Relaxed crystal structures

In4SeS5 (Pmmn), relaxed in r2SCAN+rVV10:
{"group": "Pmmn", "origin": 2, "cell": {"a": 7.763, "b": 10.236, "c": 6.122}, "sites": [["In", "4e", 0.25, 0.5095, 0.0132], ["In", "4f", 0.0014, 0.25, 0.5056], ["Se", "2a", 0.25, 0.25, 0.7853], ["S", "2b", 0.25, 0.75, 0.2384], ["S", "8g", 0.0039, 0.5639, 0.7523]]}

InAlO3 (P63/mmc), relaxed in r2SCAN+rVV10:
{"group": "P6_3/mmc", "cell": {"a": 3.243, "c": 11.853}, "sites": [["In", "2a", 0, 0, 0], ["Al", "2c", "1/3", "2/3", 0.25], ["O", "2b", 0, 0, 0.25], ["O", "4f", "1/3", "2/3", 0.0919]]}

InAlS3 (P61), relaxed in r2SCAN+rVV10:
{"group": "P6_1", "cell": {"a": 6.707, "c": 17.86}, "sites": [["In", "6a", 0.0035, 0.3354, 0], ["Al", "6a", 0.0159, 0.3307, 0.6386], ["S", "6a", -0.0027, 0.2871, 0.5116], ["S", "6a", 0.0287, 0.6558, 0.3513], ["S", "6a", 0.0401, 0.3687, 0.1505]]}
